Relaxed surfaces of NMn (P4/mmm)

Miller indices refer to the conventional cell with roughly a = 12.5 Å, c = 4.2 Å. A slab's termination, or an adsorbate's site, needn't be the most stable one. Unless it was free, the lattice is the bulk crystal's, which may come from another functional.

A (100) slab (35 Mn and 35 N atoms, net moment 2.9 μB), relaxed in RPBE with the first 22 atoms held:
70
Lattice="4.1393 0 0 0 12.6508 0 0 0 24.8628" pbc="T T F"
N 0 2.209 11.397
Mn 2.07 2.169 11.397
Mn 0 4.242 11.397
N 2.07 4.257 11.397
N 0 6.325 11.397
Mn 2.07 6.325 11.397
Mn 0 8.409 11.397
N 2.07 8.393 11.397
N 0 10.442 11.397
Mn 2.07 10.482 11.397
Mn 0 2.004 13.402
N 2.07 2.045 13.443
Mn 0 10.647 13.402
N 2.07 10.605 13.443
N 0 4.207 13.495
Mn 2.07 4.22 13.512
Mn 0 6.325 13.506
N 2.07 6.325 13.509
N 0 8.444 13.495
Mn 2.07 8.431 13.512
N 0 0 13.607
Mn 2.07 0 13.566
N 2.07 0 7.156
Mn 2.07 2.113 7.239
N 2.07 4.197 7.215
Mn 2.07 6.325 7.24
N 2.07 8.454 7.215
Mn 2.07 10.538 7.239
Mn 0 0 7.25
N 0 2.096 7.281
Mn 0 4.186 7.259
N 0 6.325 7.25
Mn 0 8.465 7.259
N 0 10.555 7.281
Mn 2.07 0 9.199
N 0 0 9.269
N 0 4.211 9.349
Mn 2.07 4.211 9.29
Mn 0 6.325 9.303
N 2.07 6.325 9.33
N 0 8.44 9.349
Mn 2.07 8.44 9.29
Mn 0 2.016 9.399
N 2.07 2.037 9.383
Mn 0 10.635 9.399
N 2.07 10.614 9.383
N 0 2.083 15.539
N 0 10.567 15.539
Mn 0 0 15.628
N 2.07 0 15.592
Mn 2.07 2.102 15.584
Mn 0 4.2 15.569
N 2.07 4.201 15.554
N 0 6.325 15.559
Mn 2.07 6.325 15.61
N 2.07 8.45 15.554
Mn 0 8.451 15.569
Mn 2.07 10.549 15.584
Mn 2.07 0 17.649
N 0 0 17.687
Mn 0 2.119 17.678
N 2.07 2.113 17.673
N 0 4.203 17.664
Mn 2.07 4.196 17.669
Mn 0 6.325 17.664
N 2.07 6.325 17.68
N 0 8.448 17.664
Mn 2.07 8.455 17.669
Mn 0 10.532 17.678
N 2.07 10.537 17.673

A (100) slab with H added as an adsorbate (1 H, 70 Mn and 70 N atoms, net moment 5.6 μB), relaxed in RPBE with the first 92 atoms held:
141
Lattice="8.2787 0 0 0 12.6508 0 0 0 24.8628" pbc="T T F"
N 0 0 5.926
N 4.139 0 5.926
Mn 0 2.119 5.935
N 2.07 2.113 5.94
Mn 4.139 2.119 5.935
N 6.209 2.113 5.94
N 0 4.203 5.949
Mn 2.07 4.196 5.944
N 4.139 4.203 5.949
Mn 6.209 4.196 5.944
Mn 0 6.325 5.949
N 2.07 6.325 5.933
Mn 4.139 6.325 5.949
N 6.209 6.325 5.933
N 0 8.448 5.949
N 4.139 8.448 5.949
Mn 2.07 8.455 5.944
Mn 6.209 8.455 5.944
Mn 0 10.532 5.935
N 2.07 10.537 5.94
Mn 4.139 10.532 5.935
N 6.209 10.537 5.94
Mn 2.07 0 5.964
Mn 6.209 0 5.964
Mn 0 0 7.985
N 2.07 0 8.021
Mn 4.139 0 7.985
N 6.209 0 8.021
Mn 2.07 2.102 8.029
Mn 6.209 2.102 8.029
Mn 0 4.2 8.044
Mn 4.139 4.2 8.044
Mn 2.07 6.325 8.003
Mn 6.209 6.325 8.003
Mn 0 8.451 8.044
Mn 4.139 8.451 8.044
Mn 2.07 10.549 8.029
Mn 6.209 10.549 8.029
N 0 2.083 8.074
N 4.139 2.083 8.074
N 2.07 4.201 8.059
N 6.209 4.201 8.059
N 0 6.325 8.054
N 4.139 6.325 8.054
N 2.07 8.45 8.059
N 6.209 8.45 8.059
N 0 10.567 8.074
N 4.139 10.567 8.074
N 0 0 10.006
Mn 2.07 0 10.047
N 4.139 0 10.006
Mn 6.209 0 10.047
N 0 4.207 10.118
Mn 2.07 4.22 10.101
N 4.139 4.207 10.118
Mn 6.209 4.22 10.101
Mn 0 6.325 10.106
N 2.07 6.325 10.103
Mn 4.139 6.325 10.106
N 6.209 6.325 10.103
N 0 8.444 10.118
Mn 2.07 8.431 10.101
N 4.139 8.444 10.118
Mn 6.209 8.431 10.101
Mn 0 2.004 10.211
N 2.07 2.045 10.17
Mn 4.139 2.004 10.211
N 6.209 2.045 10.17
Mn 0 10.647 10.211
N 2.07 10.605 10.17
Mn 4.139 10.647 10.211
N 6.209 10.605 10.17
N 0 2.209 12.215
Mn 2.07 2.169 12.215
N 4.139 2.209 12.215
Mn 6.209 2.169 12.215
Mn 0 4.242 12.215
Mn 4.139 4.242 12.215
N 2.07 4.257 12.215
N 6.209 4.257 12.215
N 0 6.325 12.215
Mn 2.07 6.325 12.215
N 4.139 6.325 12.215
Mn 6.209 6.325 12.215
Mn 0 8.409 12.215
N 2.07 8.393 12.215
Mn 4.139 8.409 12.215
N 6.209 8.393 12.215
N 0 10.442 12.215
N 4.139 10.442 12.215
Mn 2.07 10.482 12.215
Mn 6.209 10.482 12.215
Mn 0 1.979 14.105
Mn 4.139 2.01 14.239
Mn 0 10.646 14.219
N 2.068 10.625 14.237
Mn 4.139 10.641 14.216
N 6.211 10.625 14.237
N 2.056 2.038 14.261
N 6.223 2.038 14.261
N 0 4.158 14.299
Mn 2.062 4.211 14.337
N 4.139 4.214 14.267
Mn 6.217 4.211 14.337
Mn 0 6.306 14.304
N 2.068 6.32 14.279
Mn 4.139 6.325 14.302
N 6.211 6.32 14.279
N 0 8.443 14.263
Mn 2.07 8.428 14.319
N 4.139 8.434 14.261
Mn 6.209 8.428 14.319
N 0 0.026 14.434
N 4.139 0 14.378
Mn 2.07 0.016 14.453
Mn 6.209 0.016 14.453
Mn 4.139 8.457 16.349
Mn 2.097 2.123 16.449
N 4.139 2.108 16.357
Mn 6.182 2.123 16.449
N 2.073 4.202 16.41
Mn 4.139 4.208 16.35
N 6.206 4.202 16.41
Mn 0 4.251 16.404
N 0 6.321 16.369
Mn 2.076 6.332 16.375
N 4.139 6.33 16.363
Mn 6.202 6.332 16.375
N 2.071 8.449 16.397
N 6.208 8.449 16.397
Mn 0 8.454 16.354
N 0 10.544 16.365
Mn 2.075 10.52 16.391
N 4.139 10.538 16.35
Mn 6.204 10.52 16.391
Mn 4.139 12.632 16.404
Mn 0 12.583 16.467
N 2.074 12.648 16.497
N 6.205 12.648 16.497
N 0 2.13 16.994
H 0 2.141 18.026

A (100) slab with H added as an adsorbate (1 H, 70 Mn and 70 N atoms, net moment 5.6 μB), relaxed in RPBE with the first 92 atoms held:
141
Lattice="8.2787 0 0 0 12.6508 0 0 0 24.8628" pbc="T T F"
N 2.07 0 5.906
N 6.209 0 5.906
Mn 0 0 6
Mn 4.139 0 6
N 0 2.096 6.031
Mn 2.07 2.113 5.989
N 4.139 2.096 6.031
Mn 6.209 2.113 5.989
Mn 0 4.186 6.009
N 2.07 4.197 5.965
Mn 4.139 4.186 6.009
N 6.209 4.197 5.965
N 0 6.325 6
Mn 2.07 6.325 5.99
N 4.139 6.325 6
Mn 6.209 6.325 5.99
Mn 0 8.465 6.009
N 2.07 8.454 5.965
Mn 4.139 8.465 6.009
N 6.209 8.454 5.965
Mn 2.07 10.538 5.989
Mn 6.209 10.538 5.989
N 0 10.555 6.031
N 4.139 10.555 6.031
Mn 2.07 0 7.949
Mn 6.209 0 7.949
N 0 0 8.019
N 4.139 0 8.019
Mn 2.07 4.211 8.04
Mn 6.209 4.211 8.04
Mn 2.07 8.44 8.04
Mn 6.209 8.44 8.04
Mn 0 2.016 8.149
N 2.07 2.037 8.133
Mn 4.139 2.016 8.149
N 6.209 2.037 8.133
N 0 4.211 8.099
N 4.139 4.211 8.099
Mn 0 6.325 8.053
N 2.07 6.325 8.08
Mn 4.139 6.325 8.053
N 6.209 6.325 8.08
N 0 8.44 8.099
N 4.139 8.44 8.099
Mn 0 10.635 8.149
N 2.07 10.614 8.133
Mn 4.139 10.635 8.149
N 6.209 10.614 8.133
N 0 2.209 10.147
Mn 2.07 2.169 10.147
N 4.139 2.209 10.147
Mn 6.209 2.169 10.147
Mn 0 4.242 10.147
Mn 4.139 4.242 10.147
N 2.07 4.257 10.147
N 6.209 4.257 10.147
N 0 6.325 10.147
Mn 2.07 6.325 10.147
N 4.139 6.325 10.147
Mn 6.209 6.325 10.147
Mn 0 8.409 10.147
N 2.07 8.393 10.147
Mn 4.139 8.409 10.147
N 6.209 8.393 10.147
N 0 10.442 10.147
N 4.139 10.442 10.147
Mn 2.07 10.482 10.147
Mn 6.209 10.482 10.147
Mn 0 2.004 12.152
N 2.07 2.045 12.193
Mn 4.139 2.004 12.152
N 6.209 2.045 12.193
N 0 4.207 12.245
N 4.139 4.207 12.245
N 0 8.444 12.245
N 4.139 8.444 12.245
Mn 0 10.647 12.152
N 2.07 10.605 12.193
Mn 4.139 10.647 12.152
N 6.209 10.605 12.193
Mn 2.07 0 12.316
Mn 6.209 0 12.316
Mn 2.07 4.22 12.262
Mn 6.209 4.22 12.262
Mn 0 6.325 12.256
N 2.07 6.325 12.259
Mn 4.139 6.325 12.256
N 6.209 6.325 12.259
Mn 2.07 8.431 12.262
Mn 6.209 8.431 12.262
N 0 0 12.357
N 4.139 0 12.357
Mn 0 0 14.294
N 0 2.062 14.314
Mn 2.07 2.096 14.346
N 4.139 2.082 14.293
Mn 6.209 2.096 14.346
Mn 0 4.203 14.31
N 2.069 4.198 14.303
Mn 4.139 4.207 14.308
N 6.21 4.198 14.303
N 0 6.325 14.304
N 4.139 6.326 14.304
Mn 0 8.448 14.31
Mn 4.139 8.444 14.308
N 2.069 8.453 14.303
N 6.21 8.453 14.303
N 0 10.588 14.314
Mn 2.07 10.555 14.346
N 4.139 10.569 14.292
Mn 6.209 10.555 14.346
N 2.06 0 14.364
Mn 4.139 0 14.387
N 6.219 0 14.364
Mn 2.07 6.326 14.358
Mn 6.208 6.326 14.358
Mn 2.111 0 16.448
N 4.139 0 16.432
Mn 6.168 0 16.448
N 2.069 2.114 16.436
Mn 4.139 2.145 16.428
N 6.209 2.114 16.436
Mn 0 2.185 16.447
N 0 4.207 16.41
Mn 2.078 4.2 16.415
N 4.139 4.213 16.411
Mn 6.201 4.2 16.415
Mn 0 6.326 16.402
N 2.07 6.326 16.421
Mn 4.139 6.326 16.407
N 6.209 6.326 16.421
N 0 8.444 16.41
N 4.139 8.439 16.411
Mn 2.078 8.451 16.415
Mn 6.201 8.451 16.415
Mn 0 10.466 16.447
N 2.069 10.537 16.436
Mn 4.139 10.507 16.428
N 6.209 10.537 16.436
N 0 0 16.949
H 0 0.001 17.983

A (100) slab (70 Mn and 70 N atoms, net moment 5.8 μB), relaxed in RPBE with the first 92 atoms held:
140
Lattice="8.2787 0 0 0 12.6508 0 0 0 24.8628" pbc="T T F"
N 0 0 5.926
N 4.139 0 5.926
Mn 0 2.119 5.935
N 2.07 2.113 5.94
Mn 4.139 2.119 5.935
N 6.209 2.113 5.94
N 0 4.203 5.949
Mn 2.07 4.196 5.944
N 4.139 4.203 5.949
Mn 6.209 4.196 5.944
Mn 0 6.325 5.949
N 2.07 6.325 5.933
Mn 4.139 6.325 5.949
N 6.209 6.325 5.933
N 0 8.448 5.949
N 4.139 8.448 5.949
Mn 2.07 8.455 5.944
Mn 6.209 8.455 5.944
Mn 0 10.532 5.935
N 2.07 10.537 5.94
Mn 4.139 10.532 5.935
N 6.209 10.537 5.94
Mn 2.07 0 5.964
Mn 6.209 0 5.964
Mn 0 0 7.985
N 2.07 0 8.021
Mn 4.139 0 7.985
N 6.209 0 8.021
Mn 2.07 2.102 8.029
Mn 6.209 2.102 8.029
Mn 0 4.2 8.044
Mn 4.139 4.2 8.044
Mn 2.07 6.325 8.003
Mn 6.209 6.325 8.003
Mn 0 8.451 8.044
Mn 4.139 8.451 8.044
Mn 2.07 10.549 8.029
Mn 6.209 10.549 8.029
N 0 2.083 8.074
N 4.139 2.083 8.074
N 2.07 4.201 8.059
N 6.209 4.201 8.059
N 0 6.325 8.054
N 4.139 6.325 8.054
N 2.07 8.45 8.059
N 6.209 8.45 8.059
N 0 10.567 8.074
N 4.139 10.567 8.074
N 0 0 10.006
Mn 2.07 0 10.047
N 4.139 0 10.006
Mn 6.209 0 10.047
N 0 4.207 10.118
Mn 2.07 4.22 10.101
N 4.139 4.207 10.118
Mn 6.209 4.22 10.101
Mn 0 6.325 10.106
N 2.07 6.325 10.103
Mn 4.139 6.325 10.106
N 6.209 6.325 10.103
N 0 8.444 10.118
Mn 2.07 8.431 10.101
N 4.139 8.444 10.118
Mn 6.209 8.431 10.101
Mn 0 2.004 10.211
N 2.07 2.045 10.17
Mn 4.139 2.004 10.211
N 6.209 2.045 10.17
Mn 0 10.647 10.211
N 2.07 10.605 10.17
Mn 4.139 10.647 10.211
N 6.209 10.605 10.17
N 0 2.209 12.215
Mn 2.07 2.169 12.215
N 4.139 2.209 12.215
Mn 6.209 2.169 12.215
Mn 0 4.242 12.215
Mn 4.139 4.242 12.215
N 2.07 4.257 12.215
N 6.209 4.257 12.215
N 0 6.325 12.215
Mn 2.07 6.325 12.215
N 4.139 6.325 12.215
Mn 6.209 6.325 12.215
Mn 0 8.409 12.215
N 2.07 8.393 12.215
Mn 4.139 8.409 12.215
N 6.209 8.393 12.215
N 0 10.442 12.215
N 4.139 10.442 12.215
Mn 2.07 10.482 12.215
Mn 6.209 10.482 12.215
Mn 0 2.016 14.211
N 2.07 2.03 14.225
Mn 4.139 2.013 14.21
N 6.209 2.03 14.225
Mn 0 10.641 14.211
N 2.069 10.616 14.229
Mn 4.139 10.639 14.212
N 6.209 10.616 14.229
N 0 0.004 14.349
N 4.139 0.001 14.348
N 0 4.212 14.259
Mn 2.07 4.224 14.318
N 4.139 4.212 14.259
Mn 6.209 4.224 14.318
Mn 0 6.322 14.306
N 2.07 6.326 14.276
Mn 4.139 6.324 14.308
N 6.209 6.326 14.276
N 0 8.437 14.259
Mn 2.069 8.428 14.318
N 4.139 8.436 14.26
Mn 6.209 8.428 14.318
Mn 2.071 12.649 14.416
Mn 6.208 12.649 14.416
N 0 2.1 16.335
N 4.139 2.1 16.331
Mn 0 4.189 16.349
Mn 4.139 4.188 16.347
Mn 0 8.464 16.347
Mn 4.139 8.463 16.347
N 0 10.552 16.332
N 4.139 10.551 16.333
Mn 0 0.003 16.365
Mn 4.139 0.001 16.369
Mn 2.069 2.124 16.38
Mn 6.209 2.124 16.38
N 2.069 4.196 16.392
N 6.21 4.196 16.392
N 0 6.324 16.359
Mn 2.069 6.328 16.373
N 4.139 6.325 16.359
Mn 6.21 6.328 16.373
N 2.07 8.454 16.395
N 6.209 8.454 16.395
Mn 2.069 10.526 16.383
Mn 6.209 10.526 16.383
N 2.069 -0.001 16.454
N 6.21 -0.001 16.454

A (100) slab with OH added as an adsorbate (1 H, 70 Mn, 70 N and 1 O atoms, net moment 5.8 μB), relaxed in RPBE with the first 92 atoms held:
142
Lattice="8.2787 0 0 0 12.6508 0 0 0 24.8628" pbc="T T F"
N 2.07 0 5.906
N 6.209 0 5.906
Mn 0 0 6
Mn 4.139 0 6
N 0 2.096 6.031
Mn 2.07 2.113 5.989
N 4.139 2.096 6.031
Mn 6.209 2.113 5.989
Mn 0 4.186 6.009
N 2.07 4.197 5.965
Mn 4.139 4.186 6.009
N 6.209 4.197 5.965
N 0 6.325 6
Mn 2.07 6.325 5.99
N 4.139 6.325 6
Mn 6.209 6.325 5.99
Mn 0 8.465 6.009
N 2.07 8.454 5.965
Mn 4.139 8.465 6.009
N 6.209 8.454 5.965
Mn 2.07 10.538 5.989
Mn 6.209 10.538 5.989
N 0 10.555 6.031
N 4.139 10.555 6.031
Mn 2.07 0 7.949
Mn 6.209 0 7.949
N 0 0 8.019
N 4.139 0 8.019
Mn 2.07 4.211 8.04
Mn 6.209 4.211 8.04
Mn 2.07 8.44 8.04
Mn 6.209 8.44 8.04
Mn 0 2.016 8.149
N 2.07 2.037 8.133
Mn 4.139 2.016 8.149
N 6.209 2.037 8.133
N 0 4.211 8.099
N 4.139 4.211 8.099
Mn 0 6.325 8.053
N 2.07 6.325 8.08
Mn 4.139 6.325 8.053
N 6.209 6.325 8.08
N 0 8.44 8.099
N 4.139 8.44 8.099
Mn 0 10.635 8.149
N 2.07 10.614 8.133
Mn 4.139 10.635 8.149
N 6.209 10.614 8.133
N 0 2.209 10.147
Mn 2.07 2.169 10.147
N 4.139 2.209 10.147
Mn 6.209 2.169 10.147
Mn 0 4.242 10.147
Mn 4.139 4.242 10.147
N 2.07 4.257 10.147
N 6.209 4.257 10.147
N 0 6.325 10.147
Mn 2.07 6.325 10.147
N 4.139 6.325 10.147
Mn 6.209 6.325 10.147
Mn 0 8.409 10.147
N 2.07 8.393 10.147
Mn 4.139 8.409 10.147
N 6.209 8.393 10.147
N 0 10.442 10.147
N 4.139 10.442 10.147
Mn 2.07 10.482 10.147
Mn 6.209 10.482 10.147
Mn 0 2.004 12.152
N 2.07 2.045 12.193
Mn 4.139 2.004 12.152
N 6.209 2.045 12.193
N 0 4.207 12.245
N 4.139 4.207 12.245
N 0 8.444 12.245
N 4.139 8.444 12.245
Mn 0 10.647 12.152
N 2.07 10.605 12.193
Mn 4.139 10.647 12.152
N 6.209 10.605 12.193
Mn 2.07 0 12.316
Mn 6.209 0 12.316
Mn 2.07 4.22 12.262
Mn 6.209 4.22 12.262
Mn 0 6.325 12.256
N 2.07 6.325 12.259
Mn 4.139 6.325 12.256
N 6.209 6.325 12.259
Mn 2.07 8.431 12.262
Mn 6.209 8.431 12.262
N 0 0 12.357
N 4.139 0 12.357
Mn 2.072 2.105 14.339
N 4.141 2.084 14.288
Mn 6.213 2.104 14.347
Mn -0.001 4.175 14.329
N 2.07 4.202 14.297
Mn 4.139 4.198 14.312
N 6.208 4.202 14.297
N 0 6.333 14.297
N 4.139 6.328 14.303
Mn 0 8.453 14.31
N 2.07 8.451 14.297
Mn 4.139 8.451 14.309
N 6.209 8.451 14.296
Mn 2.069 10.545 14.325
Mn 6.21 10.544 14.325
N 0 10.555 14.28
N 4.139 10.564 14.285
N 2.07 12.646 14.338
N 6.208 12.647 14.337
Mn 0 0.028 14.392
Mn 4.138 0.002 14.377
N 0.002 2.089 14.419
Mn 2.07 6.326 14.354
Mn 6.209 6.328 14.353
N 2.078 2.114 16.368
Mn 4.137 2.118 16.433
N 6.208 2.113 16.395
Mn 2.072 4.203 16.412
N 4.139 4.21 16.398
Mn 6.205 4.209 16.402
N 8.277 4.246 16.356
Mn 0.001 6.327 16.402
N 2.07 6.327 16.414
Mn 4.138 6.324 16.407
N 6.208 6.326 16.413
N 0 8.445 16.388
N 4.139 8.448 16.398
Mn 2.069 8.454 16.409
Mn 6.208 8.454 16.41
Mn 0.001 10.533 16.417
N 2.071 10.533 16.409
Mn 4.138 10.532 16.427
N 6.207 10.534 16.408
Mn 2.066 12.645 16.392
N 4.139 12.643 16.43
Mn 6.21 12.637 16.382
N 8.276 12.595 16.403
Mn 8.277 2.13 16.62
O 0.081 2.136 18.49
H 7.478 2.109 18.898

A (100) slab with OH added as an adsorbate (1 H, 70 Mn, 70 N and 1 O atoms, net moment 6.3 μB), relaxed in RPBE with the first 92 atoms held:
142
Lattice="8.2787 0 0 0 12.6508 0 0 0 24.8628" pbc="T T F"
N 0 0 5.926
N 4.139 0 5.926
Mn 0 2.119 5.935
N 2.07 2.113 5.94
Mn 4.139 2.119 5.935
N 6.209 2.113 5.94
N 0 4.203 5.949
Mn 2.07 4.196 5.944
N 4.139 4.203 5.949
Mn 6.209 4.196 5.944
Mn 0 6.325 5.949
N 2.07 6.325 5.933
Mn 4.139 6.325 5.949
N 6.209 6.325 5.933
N 0 8.448 5.949
N 4.139 8.448 5.949
Mn 2.07 8.455 5.944
Mn 6.209 8.455 5.944
Mn 0 10.532 5.935
N 2.07 10.537 5.94
Mn 4.139 10.532 5.935
N 6.209 10.537 5.94
Mn 2.07 0 5.964
Mn 6.209 0 5.964
Mn 0 0 7.985
N 2.07 0 8.021
Mn 4.139 0 7.985
N 6.209 0 8.021
Mn 2.07 2.102 8.029
Mn 6.209 2.102 8.029
Mn 0 4.2 8.044
Mn 4.139 4.2 8.044
Mn 2.07 6.325 8.003
Mn 6.209 6.325 8.003
Mn 0 8.451 8.044
Mn 4.139 8.451 8.044
Mn 2.07 10.549 8.029
Mn 6.209 10.549 8.029
N 0 2.083 8.074
N 4.139 2.083 8.074
N 2.07 4.201 8.059
N 6.209 4.201 8.059
N 0 6.325 8.054
N 4.139 6.325 8.054
N 2.07 8.45 8.059
N 6.209 8.45 8.059
N 0 10.567 8.074
N 4.139 10.567 8.074
N 0 0 10.006
Mn 2.07 0 10.047
N 4.139 0 10.006
Mn 6.209 0 10.047
N 0 4.207 10.118
Mn 2.07 4.22 10.101
N 4.139 4.207 10.118
Mn 6.209 4.22 10.101
Mn 0 6.325 10.106
N 2.07 6.325 10.103
Mn 4.139 6.325 10.106
N 6.209 6.325 10.103
N 0 8.444 10.118
Mn 2.07 8.431 10.101
N 4.139 8.444 10.118
Mn 6.209 8.431 10.101
Mn 0 2.004 10.211
N 2.07 2.045 10.17
Mn 4.139 2.004 10.211
N 6.209 2.045 10.17
Mn 0 10.647 10.211
N 2.07 10.605 10.17
Mn 4.139 10.647 10.211
N 6.209 10.605 10.17
N 0 2.209 12.215
Mn 2.07 2.169 12.215
N 4.139 2.209 12.215
Mn 6.209 2.169 12.215
Mn 0 4.242 12.215
Mn 4.139 4.242 12.215
N 2.07 4.257 12.215
N 6.209 4.257 12.215
N 0 6.325 12.215
Mn 2.07 6.325 12.215
N 4.139 6.325 12.215
Mn 6.209 6.325 12.215
Mn 0 8.409 12.215
N 2.07 8.393 12.215
Mn 4.139 8.409 12.215
N 6.209 8.393 12.215
N 0 10.442 12.215
N 4.139 10.442 12.215
Mn 2.07 10.482 12.215
Mn 6.209 10.482 12.215
Mn 0.003 2.011 14.225
Mn 4.136 2.011 14.225
N 6.209 2.036 14.23
Mn 0.003 10.635 14.212
N 2.07 10.618 14.224
Mn 4.137 10.635 14.212
N 6.209 10.618 14.229
N 2.07 2.042 14.276
Mn 2.07 4.201 14.337
N 4.142 4.218 14.258
Mn 6.209 4.222 14.318
N 8.276 4.218 14.258
Mn 0.002 6.33 14.306
N 2.07 6.326 14.277
Mn 4.137 6.33 14.306
N 6.209 6.327 14.277
N 0 8.437 14.26
Mn 2.07 8.435 14.314
N 4.139 8.437 14.26
Mn 6.209 8.43 14.317
N 0 0 14.351
Mn 2.07 0.026 14.441
N 4.139 0 14.351
Mn 6.209 0.005 14.417
N 4.144 2.1 16.286
N 8.274 2.1 16.286
Mn 4.151 4.194 16.335
Mn 8.267 4.194 16.335
N -0.001 10.55 16.334
N 4.14 10.55 16.334
Mn 6.209 2.118 16.387
N 2.07 4.203 16.375
N 6.209 4.198 16.392
Mn 2.07 6.342 16.395
N 4.142 6.325 16.361
Mn 6.209 6.328 16.38
N 8.276 6.325 16.361
N 2.07 8.458 16.381
Mn 4.141 8.463 16.351
N 6.209 8.457 16.394
Mn 8.277 8.463 16.351
Mn 2.07 10.524 16.414
Mn 6.209 10.527 16.388
Mn 0.001 12.644 16.366
N 2.07 12.613 16.422
Mn 4.138 12.644 16.366
N 6.209 12.648 16.45
Mn 2.07 2.153 16.624
O 2.07 2.102 18.489
H 2.07 2.992 18.881
